Relaxed structures from a DFT study of Cl on O's site in amorphous In-Ga-Zn oxide (In:Ga:Zn = 2:1:2)

They can include metastable forms and reference structures, such as a clean host or a free molecule. Learned potentials proposed many of the starting structures, and made any amorphous part.

A periodic cell (ClGa14In28O90Zn28, charge +1), relaxed in r2SCAN:
161
Lattice="12.7228 0 0 0 12.7228 0 0 0 12.7228" pbc="T T T"
Zn 5.926 5.871 0.005
O 4.943 9.048 0.196
Zn 8.818 0.944 0.279
Zn 0.985 6.657 0.347
Ga 4.678 10.99 0.314
Ga 1.797 12.436 0.336
O 5.258 0.538 0.453
O 12.633 2.574 0.465
O 3.465 3.692 0.535
In 8.616 7.119 0.572
O 7.755 9.133 0.562
Ga 1.762 2.716 0.706
Zn 1.438 9.497 0.697
O 2.897 10.992 0.658
In 5.272 2.604 0.807
O 6.503 4.194 0.792
O 7.964 11.989 0.872
O 9.45 5.212 0.991
O 12.461 8.099 1.104
Ga 11.339 12.24 1.064
O 10.525 10.532 1.256
O 2.301 1.1 1.406
Ga 8.68 10.463 1.446
O 0.365 11.886 1.397
O 6.588 6.81 1.571
O 7.664 1.882 1.681
O 2.337 6.677 1.737
O 10.407 0.855 1.934
Zn 3.147 4.96 2.012
In 6.502 0.072 2.142
Zn 11.704 2.482 2.093
In 5.907 8.758 2.076
O 5.357 10.95 2.094
O 1.613 3.772 2.358
O 9.665 7.633 2.397
Ga 11.531 7.856 2.654
O 1.77 9.47 2.708
Zn 1.144 0.21 2.91
In 9.873 5.385 2.985
Zn 3.485 10.662 2.954
Ga 2.605 7.846 3.091
In 8.996 1.811 3.291
Cl 4.792 1.956 3.31
O 10.494 3.405 3.32
O 8.631 10.331 3.298
O 4.361 5.199 3.437
O 11.769 6.206 3.402
In 6.313 5.872 3.491
O 4.236 8.692 3.47
O 0.123 1.743 3.657
Zn 10.534 10.806 3.779
O 6.846 8.034 3.866
O 11.677 9.161 3.933
O 12.106 11.885 3.943
O 7.389 0.424 4.048
Ga 1.323 3.132 4.005
Zn 8.733 8.371 3.974
O 2.491 11.965 3.981
O 8.128 5.139 4.115
Zn 0.695 10.415 4.062
O 2.113 7.071 4.732
Zn 0.241 6.131 4.892
Zn 3.547 5.629 5.125
In 7.79 11.359 5.083
Zn 2.988 0.649 5.245
In 11.778 0.766 5.22
Zn 6.244 1.637 5.237
O 9.877 1.599 5.192
Zn 11.176 3.545 5.236
O 0.348 4.232 5.166
O 5.868 10.609 5.189
O 2.359 2.433 5.356
In 5.525 8.481 5.421
O 5.428 6.283 5.577
O 9.496 7.755 5.593
O 9.719 10.763 5.639
Zn 8.367 4.567 5.963
In 11.221 8.859 6
O 0.688 9.97 6.002
O 7.267 2.96 6.134
O 4.866 0.719 6.228
O 12.596 7.295 6.426
O 10.193 4.577 6.486
In 1.858 8.323 6.462
In 4.415 11.247 6.509
O 3.853 9.098 6.696
Zn 8.684 1.786 6.783
O 2.773 5.078 6.826
O 2.682 12.259 6.931
O 7.991 12.589 6.899
O 12.181 2.337 6.952
In 1.363 3.42 7.021
Zn 8.333 7.385 7.005
O 11.742 12.441 6.971
O 6.719 8.542 7.239
In 5.688 5.172 7.311
In 0.858 11.509 7.482
In 9.915 11.5 7.614
O 7.697 5.621 7.694
O 10.87 9.648 7.878
In 4.258 1.542 8.083
Zn 12.691 6.651 8.233
O 5.056 3.533 8.347
In 10.857 3.944 8.336
O 9.763 2.101 8.374
O 0.122 4.74 8.391
O 1.827 7.49 8.427
O 5.407 11.042 8.355
Ga 6.918 12.155 8.362
Ga 11.707 1.19 8.465
Ga 2.921 5.955 8.456
O 4.644 6.541 8.494
O 2.396 2.376 8.556
In 4.976 8.591 8.623
O 9.08 7.78 8.947
Zn 7.729 9.232 8.906
O 0.611 0.372 8.994
O 6.25 1.028 9.014
O 0.65 10.34 9.133
O 8.26 11.057 9.054
O 10.711 12.499 9.347
Ga 10.581 8.784 9.445
Zn 6.398 3.064 9.584
In 8.303 5.914 9.746
O 12.041 7.646 9.839
O 3.732 0.351 9.879
O 11.899 2.583 9.939
O 10.329 5.279 9.902
Zn 4.038 11.165 9.924
Ga 2.002 1.172 10.046
O 2.421 5.095 9.954
O 3.54 9.311 10.028
O 6.466 8.477 10.112
Zn 9.007 2.037 10.178
O 7.975 3.777 10.246
In 1.409 8.807 10.215
In 0.662 4.05 10.385
In 12.409 11.661 10.525
O 10.38 10.101 10.746
Zn 9.355 11.838 10.68
O 8.043 0.522 11.069
In 5.872 0.565 11.118
Ga 11.299 6.321 11.06
In 3.767 4.124 11.159
O 2.006 2.693 11.324
O 5.312 2.671 11.255
O 1.345 0.001 11.369
O 5.501 11.208 11.39
O 4.463 6.045 11.634
O 7.682 6.067 11.705
Zn 6.535 9.399 11.714
Zn 11.5 1.928 11.78
O 0.02 5.502 11.804
Zn 3.879 7.848 11.767
O 0.32 10.065 11.834
O 10.23 7.513 11.941
O 1.989 8.019 12.044
O 11.073 12.667 11.999
O 9.633 2.475 12.053
In 8.302 4.021 12.471
In 11.267 9.237 12.476

A periodic cell (ClGa14In28O90Zn28, charge +1), relaxed in HSE06:
161
Lattice="12.7228 0 0 0 12.7228 0 0 0 12.7228" pbc="T T T"
Zn 8.817 0.946 0.28
Zn 0.906 6.7 0.328
O 4.882 8.99 0.266
Ga 4.637 10.931 0.323
Ga 1.792 12.449 0.336
O 5.296 0.586 0.454
O 12.636 2.597 0.483
O 3.47 3.635 0.569
In 8.618 7.131 0.568
O 7.714 9.127 0.576
Ga 1.754 2.72 0.745
Zn 1.359 9.566 0.727
O 2.877 11.004 0.708
In 5.316 2.619 0.812
O 6.583 4.158 0.764
O 7.976 11.98 0.874
O 9.458 5.235 0.975
Ga 11.333 12.217 1.04
O 12.442 8.111 1.119
O 10.512 10.516 1.216
O 2.261 1.098 1.427
Ga 8.674 10.451 1.441
O 0.357 11.868 1.379
O 2.517 6.765 1.573
O 6.594 6.813 1.58
O 7.689 1.858 1.706
O 10.418 0.826 1.932
Zn 3.17 4.959 2.003
In 6.514 0.066 2.122
Zn 11.685 2.455 2.1
In 5.941 8.773 2.103
O 5.363 10.954 2.075
O 1.616 3.817 2.376
O 9.648 7.636 2.394
Ga 11.5 7.864 2.659
O 1.758 9.442 2.719
Zn 1.119 0.184 2.914
In 9.861 5.375 2.963
Zn 3.477 10.667 2.953
Ga 2.643 7.848 3.064
In 9.008 1.773 3.298
Cl 4.81 1.971 3.3
O 10.458 3.402 3.301
O 8.636 10.327 3.291
O 4.373 5.24 3.426
O 11.748 6.207 3.383
In 6.319 5.901 3.503
O 4.248 8.711 3.457
O 0.116 1.743 3.659
Zn 10.54 10.808 3.8
O 6.84 8.043 3.885
O 11.663 9.155 3.944
O 7.387 0.404 4.033
Ga 1.312 3.127 4.004
Zn 8.734 8.37 3.983
O 12.131 11.876 3.952
O 2.479 11.959 3.984
O 8.135 5.203 4.115
Zn 0.711 10.4 4.097
O 2.11 7.054 4.675
Zn 0.222 6.111 4.875
Zn 3.554 5.634 5.128
In 7.791 11.368 5.081
In 11.816 0.743 5.234
Zn 6.239 1.627 5.228
O 9.935 1.582 5.168
Zn 11.161 3.518 5.216
O 0.334 4.218 5.162
O 5.881 10.614 5.212
Zn 2.977 0.635 5.271
O 2.344 2.426 5.347
In 5.53 8.494 5.437
O 5.419 6.293 5.585
O 9.492 7.778 5.611
O 9.71 10.799 5.627
Zn 8.368 4.573 5.952
In 11.238 8.831 5.999
O 0.695 9.928 6.024
O 7.336 2.927 6.056
O 4.848 0.731 6.244
O 12.611 7.277 6.409
In 1.874 8.288 6.44
O 10.194 4.54 6.487
In 4.426 11.239 6.526
O 3.85 9.083 6.652
Zn 8.735 1.788 6.761
O 2.759 5.087 6.827
O 2.67 12.197 6.913
O 8.018 12.609 6.884
O 12.207 2.317 6.961
In 1.367 3.414 7.011
Zn 8.328 7.424 7.03
O 11.778 12.42 6.974
In 5.691 5.246 7.339
O 6.679 8.53 7.259
In 0.867 11.466 7.51
In 9.934 11.501 7.599
O 7.7 5.632 7.687
O 10.81 9.623 7.838
In 4.3 1.597 8.084
Zn 12.694 6.655 8.23
O 5.122 3.555 8.299
In 10.884 3.926 8.321
O 5.453 11.102 8.331
Ga 6.952 12.198 8.344
O 9.791 2.1 8.376
O 0.134 4.737 8.39
O 1.823 7.481 8.416
Ga 11.734 1.18 8.469
O 2.414 2.383 8.53
Ga 2.903 5.941 8.469
O 4.615 6.551 8.523
In 4.918 8.596 8.644
Zn 7.687 9.257 8.915
O 0.635 0.363 9.003
O 6.282 1.049 9.037
O 9.05 7.794 8.969
O 8.275 11.072 9.02
O 0.508 10.308 9.133
O 10.728 12.493 9.334
Ga 10.572 8.795 9.426
Zn 6.401 3.075 9.603
In 8.332 5.904 9.722
O 3.415 9.526 9.734
O 12.009 7.643 9.816
O 3.772 0.446 9.87
O 11.927 2.582 9.939
O 10.339 5.269 9.875
Zn 4.058 11.274 9.854
Ga 2.019 1.19 10.034
O 2.444 5.066 9.967
O 6.412 8.512 10.095
Zn 9.012 2.032 10.171
O 7.993 3.789 10.245
In 1.47 8.866 10.184
In 0.668 4.059 10.379
In 12.422 11.685 10.533
Zn 9.354 11.828 10.65
O 10.34 10.08 10.741
Ga 11.292 6.328 11.026
O 8.049 0.517 11.075
In 5.883 0.562 11.134
In 3.741 4.072 11.199
O 1.988 2.694 11.325
O 5.315 2.681 11.251
O 1.409 12.696 11.35
O 5.443 11.207 11.421
O 7.714 6.087 11.679
Zn 6.425 9.331 11.734
Zn 11.518 1.944 11.786
O 0.005 5.503 11.783
O 4.426 5.945 11.784
O 0.292 10.092 11.836
O 9.645 2.471 12.047
O 10.249 7.498 11.961
O 1.917 8.065 12.02
O 11.103 12.679 11.987
In 8.362 4.038 12.437
Zn 3.672 7.526 12.449
In 11.258 9.233 12.442
Zn 6.007 5.831 12.713

A periodic cell (Ga14In28O91Zn28), relaxed in r2SCAN:
161
Lattice="12.7228 0 0 0 12.7228 0 0 0 12.7228" pbc="T T T"
Zn 5.846 5.847 0.012
O 4.92 9.134 0.169
Zn 0.982 6.697 0.326
Ga 4.686 11.128 0.314
Zn 8.758 0.971 0.379
Ga 1.803 12.495 0.422
O 5.204 0.594 0.483
O 12.561 2.514 0.53
In 8.544 7.092 0.543
O 3.442 3.619 0.647
O 7.742 9.144 0.556
O 6.293 4.094 0.72
Zn 1.405 9.563 0.707
O 2.902 11.043 0.736
Ga 1.682 2.728 0.761
O 7.907 12.002 0.913
O 9.279 5.159 0.999
O 12.445 8.112 1.119
Ga 11.322 12.27 1.089
O 10.505 10.554 1.285
In 5.135 2.56 1.402
O 0.353 11.912 1.44
O 2.283 1.149 1.528
Ga 8.648 10.482 1.473
O 6.523 6.803 1.553
O 2.328 6.716 1.735
O 7.634 1.935 1.791
O 10.34 0.825 1.994
Zn 3.086 4.999 2.018
In 5.876 8.786 2.03
O 5.357 10.953 2.094
In 6.454 0.088 2.231
Zn 11.619 2.398 2.164
O 1.494 3.864 2.343
O 9.649 7.603 2.36
Ga 11.503 7.831 2.656
O 1.747 9.505 2.732
Zn 3.482 10.698 2.925
Zn 1.154 0.129 3.027
In 9.833 5.365 2.956
Ga 2.571 7.875 3.1
O 5.088 1.568 3.277
O 8.669 10.272 3.32
O 10.447 3.413 3.362
O 4.377 4.991 3.428
O 11.736 6.182 3.402
O 4.21 8.689 3.443
In 8.901 1.874 3.485
In 6.257 5.908 3.486
O 0.137 1.725 3.691
O 6.807 8.063 3.826
Zn 10.558 10.813 3.762
Ga 1.274 3.173 3.984
Zn 8.706 8.298 3.95
O 11.664 9.121 3.958
O 12.186 11.839 3.989
O 2.699 12.075 4.034
O 7.508 0.287 4.051
O 8.108 5.319 4.141
Zn 0.649 10.299 4.116
Zn 3.552 1.079 4.49
O 2.078 7.039 4.715
Zn 0.168 6.114 4.919
Zn 6.221 1.634 4.993
Zn 3.49 5.56 5.072
In 7.833 11.277 5.115
O 10.075 1.542 5.228
O 2.486 2.546 5.21
O 0.317 4.216 5.21
O 5.872 10.61 5.168
In 11.925 0.704 5.303
Zn 11.149 3.461 5.276
In 5.489 8.518 5.391
O 7.676 2.762 5.468
O 5.318 6.344 5.508
O 9.456 7.747 5.6
O 9.803 10.748 5.655
Zn 8.361 4.556 5.923
In 11.154 8.866 6.028
O 4.875 0.743 6.056
O 0.757 10.005 6.056
In 4.34 11.34 6.349
O 12.566 7.317 6.431
O 10.181 4.546 6.51
In 1.85 8.295 6.466
O 3.814 9.121 6.646
Zn 8.763 1.692 6.707
O 2.778 5.116 6.854
O 8.048 12.527 6.92
O 12.262 2.299 7.005
In 1.422 3.407 7.002
Zn 8.294 7.344 7.002
O 11.809 12.393 7.058
O 6.691 8.504 7.22
In 5.573 5.285 7.272
O 2.845 12.267 7.343
O 7.634 5.561 7.622
In 0.964 11.538 7.567
In 9.936 11.485 7.66
O 5.269 3.36 7.817
O 10.777 9.586 7.922
In 4.182 1.42 7.969
Zn 12.643 6.664 8.246
O 5.38 11.017 8.255
O 9.748 2.078 8.358
In 10.86 3.919 8.353
O 0.122 4.753 8.394
Ga 6.9 12.107 8.354
Ga 11.719 1.179 8.513
Ga 2.88 5.979 8.509
O 4.599 6.599 8.535
O 1.779 7.501 8.455
O 2.425 2.408 8.576
In 4.93 8.69 8.579
O 6.198 0.971 8.941
Zn 7.693 9.192 8.908
O 9.012 7.711 8.973
O 0.62 0.405 9.094
O 8.239 11.017 9.071
O 0.534 10.352 9.168
Zn 6.346 3.039 9.339
O 10.694 12.499 9.394
Ga 10.498 8.75 9.502
In 8.263 5.82 9.726
O 10.304 5.252 9.913
O 11.987 7.637 9.861
Zn 4.041 11.233 9.853
O 3.748 0.413 9.956
O 11.866 2.606 9.968
O 2.464 5.041 9.977
O 3.486 9.378 9.999
Ga 2.033 1.203 10.112
O 6.379 8.54 10.116
Zn 8.934 2.008 10.164
O 7.899 3.733 10.168
In 1.372 8.853 10.227
In 0.672 4.057 10.374
In 12.409 11.714 10.592
Zn 9.291 11.838 10.706
O 10.268 10.065 10.8
O 5.275 2.76 10.96
O 7.982 0.527 11.08
In 5.783 0.708 11.132
Ga 11.27 6.295 11.071
In 3.771 4.102 11.304
O 1.385 0.008 11.44
O 1.957 2.714 11.398
O 5.481 11.298 11.372
O 7.593 6.011 11.685
Zn 6.506 9.51 11.697
Zn 11.419 1.975 11.811
O 0.018 5.507 11.805
O 4.312 6.082 11.757
Zn 3.871 7.934 11.755
O 0.255 10.087 11.87
O 10.205 7.474 11.973
O 11.059 12.69 12.026
O 9.54 2.473 12.066
O 1.968 8.084 12.053
In 8.125 3.944 12.477
In 11.208 9.233 12.506

A periodic cell (ClGa14In28O90Zn28, charge -1), relaxed in r2SCAN:
161
Lattice="12.7228 0 0 0 12.7228 0 0 0 12.7228" pbc="T T T"
Zn 6.025 5.746 0.043
In 8.326 3.649 0.075
Zn 0.835 6.691 0.222
O 4.946 8.627 0.177
Ga 4.8 10.491 0.185
Ga 2.051 12.301 0.275
Zn 9.255 0.801 0.427
O 12.683 2.534 0.486
O 3.437 3.681 0.521
O 7.872 8.972 0.478
In 8.709 7.022 0.613
Ga 1.806 2.661 0.672
Zn 1.339 9.48 0.736
O 3.109 10.844 0.831
In 5.217 2.623 0.966
O 6.509 4.177 0.973
O 9.463 5.113 0.965
O 5.471 0.622 1.056
O 12.382 8.088 1.068
Ga 8.257 10.604 1.244
Ga 11.506 12.07 1.227
O 2.392 1.035 1.346
O 10.367 10.53 1.251
O 0.585 11.721 1.292
O 8.022 2.007 1.425
O 2.397 6.703 1.443
O 6.683 6.707 1.636
O 6.132 10.695 1.578
O 10.48 0.731 1.998
Zn 3.066 4.934 2.005
Zn 11.711 2.408 2.093
In 6.009 8.629 2.103
O 1.651 3.657 2.41
O 9.661 7.503 2.492
Ga 11.544 7.746 2.642
O 1.731 9.251 2.7
Zn 1.162 0.225 2.793
In 5.403 12.355 2.923
In 9.877 5.306 3.016
Ga 2.803 7.664 3.029
Zn 3.265 10.588 2.969
O 8.425 10.412 3.147
O 10.495 3.351 3.249
In 8.898 1.85 3.264
O 4.101 5.951 3.293
O 11.828 6.097 3.338
O 4.271 8.848 3.38
Zn 10.371 10.546 3.415
In 6.249 5.771 3.532
O 11.964 11.687 3.466
Cl 4.967 3.091 3.567
O 0.031 1.584 3.669
O 6.825 7.918 3.938
Zn 8.674 8.401 3.945
O 11.613 9.069 3.898
O 7.186 0.646 4.015
Ga 1.204 3.004 4.028
Zn 0.63 10.343 3.972
O 2.188 11.862 4.012
O 8.095 5.005 4.075
O 2.067 7.085 4.699
In 11.377 0.281 4.921
Zn 0.202 6.06 4.91
O 9.822 1.621 5.135
In 7.863 11.638 5.057
Zn 6.098 1.854 5.215
O 0.259 4.153 5.152
Zn 3.533 5.738 5.199
O 6.021 10.68 5.22
Zn 2.818 0.525 5.293
Zn 11.081 3.266 5.283
O 2.256 2.336 5.367
In 5.557 8.527 5.437
O 9.886 11.217 5.381
O 5.441 6.125 5.605
O 9.382 7.985 5.652
Zn 8.358 4.623 5.977
In 11.246 8.878 5.973
O 0.575 9.962 5.956
O 4.717 0.865 6.132
O 6.9 3.308 6.273
O 10.21 4.665 6.307
O 12.582 7.292 6.385
In 1.861 8.372 6.392
O 3.864 9.156 6.585
In 4.606 11.386 6.582
O 2.752 5.04 6.831
O 2.698 12.088 6.886
O 11.835 12.538 6.886
In 1.279 3.44 6.986
O 8.079 12.706 6.969
O 12.049 2.504 7.123
Zn 8.299 7.455 7.112
Zn 8.045 1.986 7.203
O 6.618 8.531 7.265
In 5.731 5.06 7.422
In 0.862 11.479 7.487
In 9.931 11.667 7.583
O 7.722 5.644 7.781
O 10.68 9.719 7.753
In 4.291 1.784 8.033
In 10.842 4.038 8.199
Zn 12.708 6.733 8.217
O 6.407 1.493 8.432
O 9.495 2.433 8.361
O 0.115 4.835 8.395
O 4.606 6.556 8.423
O 1.856 7.524 8.374
O 5.599 11.337 8.39
Ga 11.813 1.24 8.479
O 2.319 2.482 8.516
Ga 2.898 5.927 8.469
In 4.775 8.611 8.59
Ga 7.08 12.45 8.655
O 4.944 3.732 8.893
Zn 7.571 9.379 8.857
O 0.648 0.342 9.021
O 8.956 7.869 9.031
O 8.377 11.072 9.002
O 0.356 10.297 9.075
O 10.699 12.677 9.348
Ga 10.507 8.875 9.361
O 3.773 0.557 9.635
O 3.321 9.732 9.583
O 11.947 7.697 9.743
O 10.275 5.284 9.829
In 8.266 5.887 9.845
Zn 4.165 11.425 9.84
Zn 6.432 2.819 9.884
Ga 2.068 1.151 9.993
O 11.938 2.577 9.954
O 2.445 5.132 10.023
O 6.195 8.881 10.029
Zn 9.052 2.176 10.161
In 1.458 8.948 10.156
In 0.708 4.038 10.32
O 7.808 0.52 10.383
O 7.852 3.885 10.637
In 12.409 11.675 10.567
O 10.419 10.158 10.703
Zn 9.248 11.786 10.726
Ga 11.282 6.345 10.929
In 3.881 3.931 11
O 2.034 2.633 11.288
O 1.617 12.517 11.286
O 5.408 2.361 11.517
O 5.266 11.427 11.461
O 7.473 6.591 11.634
O 12.685 5.484 11.712
O 4.548 5.807 11.664
Zn 6.628 8.413 11.727
Zn 11.623 1.864 11.752
O 0.28 10.024 11.837
In 6.41 0.336 11.945
O 9.708 2.273 11.948
O 10.258 7.46 11.945
O 1.939 8.036 11.939
O 11.262 12.634 12.134
Zn 3.585 7.242 12.383
In 11.155 9.265 12.46
O 8.239 11.936 12.675

A periodic cell (ClGa14In28O90Zn28, charge -1), relaxed in HSE06:
161
Lattice="12.7228 0 0 0 12.7228 0 0 0 12.7228" pbc="T T T"
Zn 6.041 5.747 0.022
In 8.348 3.653 0.084
Zn 0.82 6.697 0.221
O 4.938 8.631 0.175
Ga 4.786 10.492 0.204
Ga 2.025 12.296 0.28
Zn 9.225 0.813 0.449
O 12.679 2.538 0.49
O 3.424 3.659 0.533
O 7.861 8.974 0.477
In 8.701 7.039 0.604
Ga 1.797 2.649 0.695
Zn 1.321 9.476 0.743
O 3.09 10.845 0.829
In 5.214 2.632 0.937
O 6.517 4.159 0.911
O 5.521 0.651 1.044
O 9.446 5.138 0.96
O 12.367 8.09 1.072
Ga 11.483 12.063 1.144
O 10.375 10.522 1.226
Ga 8.251 10.599 1.248
O 0.548 11.714 1.277
O 2.36 1.018 1.354
O 2.392 6.702 1.449
O 8.06 2.045 1.46
O 6.67 6.709 1.64
O 6.116 10.684 1.582
O 10.497 0.705 1.978
Zn 3.061 4.931 2.012
Zn 11.707 2.396 2.102
In 5.993 8.626 2.096
O 1.649 3.652 2.421
O 9.647 7.508 2.481
Ga 11.522 7.76 2.644
O 1.72 9.239 2.708
Zn 1.107 0.185 2.805
In 5.396 12.393 2.909
In 9.864 5.315 2.998
Ga 2.799 7.664 3.033
Zn 3.256 10.585 2.969
O 8.443 10.425 3.14
O 10.479 3.368 3.234
In 8.923 1.841 3.277
O 4.108 5.947 3.296
O 11.798 6.115 3.348
O 4.264 8.845 3.364
Zn 10.389 10.585 3.413
Cl 5 3.103 3.54
O 11.998 11.688 3.52
In 6.246 5.808 3.551
O 0.022 1.591 3.675
O 6.807 7.946 3.937
Zn 8.669 8.408 3.945
O 11.585 9.071 3.908
O 7.213 0.668 4.03
Ga 1.205 2.992 4.034
Zn 0.639 10.329 4.003
O 2.187 11.86 4.006
O 8.096 5.066 4.078
O 2.074 7.083 4.703
In 11.394 0.28 4.944
Zn 0.198 6.051 4.902
O 9.865 1.626 5.116
In 7.857 11.665 5.063
Zn 6.089 1.864 5.217
O 0.267 4.145 5.155
Zn 3.54 5.74 5.205
Zn 2.831 0.516 5.29
Zn 11.089 3.281 5.27
O 6.043 10.686 5.271
O 2.251 2.325 5.366
In 5.568 8.555 5.446
O 9.864 11.256 5.38
O 5.445 6.12 5.614
O 9.374 7.999 5.657
Zn 8.361 4.633 5.968
In 11.25 8.846 5.974
O 0.591 9.926 5.976
O 4.719 0.875 6.16
O 6.913 3.311 6.273
O 10.208 4.647 6.323
O 12.584 7.279 6.384
In 1.872 8.351 6.399
O 3.873 9.131 6.585
In 4.623 11.4 6.601
O 2.736 5.036 6.828
O 2.703 12.042 6.856
O 11.86 12.518 6.884
O 8.09 0 6.978
In 1.287 3.425 6.987
O 12.063 2.492 7.135
Zn 8.296 7.469 7.125
Zn 8.039 2.001 7.234
O 6.608 8.528 7.273
In 5.743 5.066 7.424
In 0.875 11.463 7.481
In 9.94 11.664 7.569
O 10.689 9.718 7.735
O 7.716 5.653 7.796
In 4.306 1.784 8.054
In 10.853 4.021 8.198
Zn 12.716 6.719 8.216
O 9.495 2.45 8.38
O 0.113 4.819 8.403
O 4.602 6.542 8.424
O 1.861 7.509 8.371
O 5.619 11.358 8.393
Ga 11.838 1.23 8.485
O 6.417 1.501 8.458
O 2.331 2.465 8.5
Ga 2.9 5.906 8.465
In 4.775 8.585 8.586
Ga 7.102 12.463 8.654
O 4.947 3.738 8.868
Zn 7.557 9.396 8.864
O 0.665 0.325 9.016
O 8.948 7.881 9.036
O 8.393 11.08 8.992
O 0.386 10.291 9.075
Ga 10.504 8.878 9.344
O 10.716 12.665 9.319
O 3.76 0.534 9.615
O 3.331 9.714 9.565
O 11.928 7.69 9.724
O 10.273 5.283 9.816
In 8.277 5.884 9.843
Zn 4.189 11.406 9.839
Zn 6.414 2.848 9.9
Ga 2.073 1.148 9.99
O 11.955 2.567 9.956
O 2.446 5.107 10.011
O 6.172 8.909 10.027
Zn 9.042 2.188 10.175
In 1.48 8.946 10.151
In 0.705 4.036 10.323
O 7.812 0.515 10.399
In 12.431 11.663 10.548
O 7.855 3.892 10.65
O 10.425 10.146 10.692
Zn 9.284 11.799 10.711
Ga 11.276 6.346 10.914
In 3.858 3.928 11.017
O 2.029 2.634 11.279
O 1.602 12.528 11.294
O 5.365 2.36 11.497
O 5.243 11.435 11.486
O 7.476 6.607 11.617
O 12.679 5.488 11.693
O 4.52 5.787 11.696
Zn 6.615 8.421 11.719
Zn 11.621 1.867 11.755
O 0.277 10.017 11.827
In 6.41 0.32 11.934
O 1.929 8.028 11.927
O 9.704 2.271 11.961
O 10.266 7.454 11.95
O 11.253 12.624 12.074
Zn 3.575 7.243 12.403
In 11.159 9.257 12.442
O 8.233 11.941 12.696

A periodic cell (Ga14In28O91Zn28), relaxed in r2SCAN:
161
Lattice="12.7228 0 0 0 12.7228 0 0 0 12.7228" pbc="T T T"
In 8.351 3.675 0.027
Zn 6.056 5.849 0.113
Ga 1.898 12.381 0.055
Zn 9.486 0.832 0.237
Zn 0.832 6.746 0.175
O 4.939 8.722 0.211
Ga 4.629 10.575 0.165
O 2.85 10.83 0.237
O 0.016 2.567 0.399
Ga 1.865 2.712 0.512
O 3.51 3.741 0.517
In 8.648 7.158 0.655
O 7.712 9.191 0.685
Zn 1.42 9.507 0.656
O 9.425 5.202 0.885
O 2.551 1.084 1.045
O 6.593 4.308 1.103
O 12.44 8.19 1.073
O 8.075 1.939 1.214
O 10.461 10.496 1.22
Ga 8.562 10.761 1.177
O 5.505 0.708 1.26
In 5.256 2.733 1.251
Ga 11.595 12.067 1.35
O 2.394 6.781 1.411
O 0.692 11.879 1.396
O 6.641 6.812 1.788
Zn 2.992 4.963 1.947
O 10.572 0.792 1.955
Zn 11.797 2.42 2.014
O 5.196 10.74 1.963
In 6.05 8.77 2.2
O 1.6 3.671 2.29
O 9.62 7.512 2.482
Ga 11.472 7.776 2.57
Zn 1.693 0.358 2.673
O 1.847 9.369 2.7
In 9.941 5.248 2.894
O 8.439 11.311 2.928
In 8.908 1.663 3.095
Ga 2.81 7.602 3.051
Zn 3.446 10.455 3.079
In 5.494 12.524 3.091
O 10.484 3.292 3.168
In 6.141 5.261 3.232
O 11.838 6.128 3.245
O 4.02 5.848 3.292
O 5.402 3.274 3.366
O 11.863 11.588 3.405
Zn 10.152 10.557 3.548
O 0.296 1.489 3.565
O 4.281 8.664 3.55
O 3.322 12.381 3.596
Zn 0.433 10.156 3.792
Ga 1.194 3.117 3.947
O 11.46 9.051 3.882
O 7.034 8.695 4.038
O 7.097 0.917 4.053
O 8.134 5.478 4.06
Zn 8.516 7.547 4.154
O 2.012 7.085 4.681
In 11.588 0.365 4.758
Zn 0.124 6.115 4.89
O 5.795 11.254 4.873
O 9.879 1.472 4.959
Zn 5.888 2.336 4.978
In 7.811 11.848 5.043
O 0.175 4.188 5.066
Zn 2.985 0.86 5.249
Zn 10.976 3.219 5.247
Zn 3.539 5.709 5.18
O 2.356 2.628 5.266
In 5.52 8.377 5.401
O 9.653 10.97 5.45
O 5.464 6.188 5.543
O 9.441 7.667 5.8
O 0.587 10.012 5.791
Zn 8.324 4.874 5.959
In 11.124 8.87 5.965
O 4.756 1.156 6.127
O 6.846 3.555 6.243
O 10.163 4.644 6.234
In 1.855 8.434 6.327
O 12.568 7.364 6.366
O 3.884 9.27 6.526
In 4.566 11.522 6.529
O 2.612 12.129 6.468
O 11.801 12.536 6.725
O 2.756 5.143 6.846
O 8.083 0.156 6.945
In 1.248 3.573 6.919
O 12.026 2.567 7.022
Zn 7.918 2.17 7.169
Zn 8.226 7.588 7.227
O 6.591 8.728 7.218
In 0.862 11.52 7.342
In 5.719 5.163 7.435
In 9.913 11.735 7.483
O 10.68 9.776 7.741
O 7.683 5.762 7.849
In 4.316 1.96 8.056
In 10.812 4.123 8.151
Zn 12.703 6.851 8.219
O 9.423 2.571 8.305
O 0.084 4.931 8.341
O 1.857 7.651 8.342
O 5.599 11.503 8.314
Ga 11.859 1.303 8.368
O 2.308 2.621 8.444
O 4.607 6.697 8.383
O 6.404 1.651 8.454
Ga 2.902 6.054 8.473
In 4.763 8.76 8.538
Ga 7.094 12.613 8.628
O 0.713 0.405 8.752
Zn 7.535 9.526 8.889
O 8.37 11.2 8.941
O 4.957 3.856 8.998
O 0.386 10.377 8.983
O 8.882 8.001 9.115
O 10.727 0.047 9.251
Ga 10.48 8.943 9.341
O 3.351 9.922 9.538
O 3.706 0.633 9.574
O 10.244 5.379 9.795
O 11.902 7.771 9.752
Ga 2 1.276 9.851
O 12.043 2.605 9.861
In 8.234 5.991 9.903
Zn 4.309 11.557 9.899
Zn 6.44 2.879 9.988
O 2.463 5.275 10.035
O 6.138 9.061 10.036
Zn 9.083 2.239 10.106
In 1.519 9.098 10.123
In 0.728 4.155 10.264
O 7.795 0.637 10.38
In 12.299 11.73 10.444
O 7.835 4.018 10.682
O 10.417 10.254 10.664
Zn 9.166 11.832 10.678
Ga 11.236 6.411 10.932
In 3.922 4.046 11.042
O 1.245 0.154 11.194
O 2.101 2.781 11.211
O 5.356 11.567 11.57
Zn 11.741 1.851 11.655
O 5.547 2.436 11.698
O 12.652 5.548 11.688
O 4.6 5.906 11.706
O 7.435 6.787 11.686
Zn 6.542 8.569 11.749
O 9.828 2.395 11.839
O 0.314 10.158 11.767
O 1.929 8.07 11.867
O 10.241 7.544 11.99
In 6.485 0.497 12.113
O 11.258 12.642 12.191
Zn 3.595 7.338 12.378
In 11.248 9.317 12.376
O 8.292 12 12.578
